Relaxed surfaces of PtPd3Hg4 (I4/mmm)

Miller indices refer to the conventional cell with roughly a = 6.1 Å, c = 7.5 Å. A slab's termination, or an adsorbate's site, needn't be the most stable one. Unless it was free, the lattice is the bulk crystal's, which may come from another functional.

A (101) slab (12 Hg, 9 Pd and 3 Pt atoms), relaxed in r2SCAN with the first 8 atoms held:
24
Lattice="5.7347 0 0 2.523 5.1499 0 0 0 26.141" pbc="T T F"
Pt 3.212 2.003 11.884
Hg 6.079 2.003 11.884
Hg 4.473 4.578 11.884
Pd 7.341 4.578 11.884
Pd 0.689 0.429 14.257
Hg 3.556 0.429 14.257
Hg 1.95 3.004 14.257
Pd 4.818 3.004 14.257
Hg 6.949 2.556 6.964
Hg 5.353 5.116 6.964
Pd 4.099 2.557 7.256
Pt 8.248 5.144 7.309
Pd 1.572 0.98 9.514
Hg 4.406 0.971 9.535
Hg 2.81 3.53 9.535
Pd 5.703 3.557 9.513
Pd 2.315 1.444 16.63
Hg 5.208 1.466 16.619
Hg 3.608 4.031 16.619
Pt 6.448 4.021 16.592
Pd 7.954 4.96 18.841
Pd 3.853 2.403 18.89
Hg 6.737 2.401 19.193
Hg 5.121 4.994 19.193

A (110) slab (12 Hg, 9 Pd and 3 Pt atoms), relaxed in r2SCAN with the first 8 atoms held:
24
Lattice="5.7347 0 0 -0.6887 5.6932 0 0 0 25.009" pbc="T T F"
Pd 0 0 11.432
Hg 2.867 0 11.432
Hg -0.344 2.847 11.432
Pt 2.523 2.847 11.432
Hg 1.262 1.423 13.577
Pd 4.129 1.423 13.577
Pd 0.917 4.27 13.577
Hg 3.785 4.27 13.577
Hg 2.867 0 6.922
Hg -0.344 2.847 6.922
Pd 2.523 2.847 7.279
Pt 0 0 7.375
Hg 1.282 1.447 9.305
Pd 4.139 1.414 9.28
Hg 3.764 4.246 9.305
Pd 0.907 4.279 9.28
Pt 0 0 15.705
Hg 2.867 0 15.708
Hg -0.344 2.847 15.708
Pd 2.523 2.847 15.732
Pd 4.166 1.39 17.692
Pd 0.88 4.303 17.692
Hg 1.297 1.463 18.066
Hg 3.749 4.23 18.066

A (211) slab (16 Hg, 12 Pd and 4 Pt atoms), relaxed in r2SCAN with the first 12 atoms held:
32
Lattice="5.7347 0 0 1.8343 9.5575 0 0 0 24.5057" pbc="T T F"
Hg 2.867 1.927 10.975
Pd 5.735 1.927 10.975
Hg 3.785 6.706 10.975
Pd 6.652 6.706 10.975
Hg 1.262 4.162 12.253
Pd 4.129 4.162 12.253
Hg 2.179 8.941 12.253
Pt 5.046 8.941 12.253
Pd 1.606 1.619 13.531
Hg 4.473 1.619 13.531
Pd 2.523 6.398 13.531
Hg 5.39 6.398 13.531
Hg 4.857 9.528 7.085
Pt 0.196 0.053 7.539
Hg 1.372 2.432 8.214
Hg 2.212 6.883 8.202
Pd 4.195 2.175 8.509
Pd 5.066 7.121 8.55
Hg 5.347 4.508 9.448
Pt 2.509 4.499 9.711
Hg 6.341 9.227 9.78
Pd 3.506 9.251 9.795
Pt 5.675 3.843 14.704
Hg 2.818 3.865 14.746
Pd 6.621 8.615 14.792
Hg 3.785 8.566 15.086
Pd 3.117 1.345 15.988
Pd 4.149 5.944 15.951
Hg 0.223 1.134 16.282
Hg 1.267 6.243 16.28
Pd 1.368 3.531 17.011
Hg 4.259 3.534 17.441

A (112) slab (16 Hg, 12 Pd and 4 Pt atoms), relaxed in r2SCAN:
32
Lattice="5.7347 0 0 0 8.5832 0 0 0 25.6664" pbc="T T F"
Hg 4.196 6.407 7.165
Pd 1.356 6.386 7.498
Hg 0.148 0.127 8.345
Hg 0.106 4.136 8.422
Pd 3.092 8.489 8.66
Pt 3.046 4.396 8.75
Hg 1.871 2.132 9.773
Pd 4.722 2.124 9.945
Pd 4.758 6.457 10.037
Hg 1.808 6.477 10.144
Hg 3.512 0.023 11.429
Pt 0.636 0.087 11.4
Pd 0.659 4.245 11.382
Hg 3.529 4.282 11.454
Pd 2.243 2.149 12.758
Hg 5.12 2.167 12.843
Hg 5.204 6.458 12.824
Pd 2.346 6.441 12.908
Hg 1.077 4.315 14.237
Hg 1.06 8.573 14.212
Pt 3.953 4.379 14.266
Pd 3.93 8.537 14.284
Hg 2.781 2.185 15.522
Pd 5.565 2.166 15.63
Pd 5.602 6.415 15.722
Hg 2.718 6.424 15.893
Pt 1.543 0.104 16.916
Pd 1.497 4.197 17.007
Hg 4.483 8.428 17.244
Hg 4.441 4.419 17.322
Pd 3.233 2.095 18.169
Hg 0.393 2.115 18.502
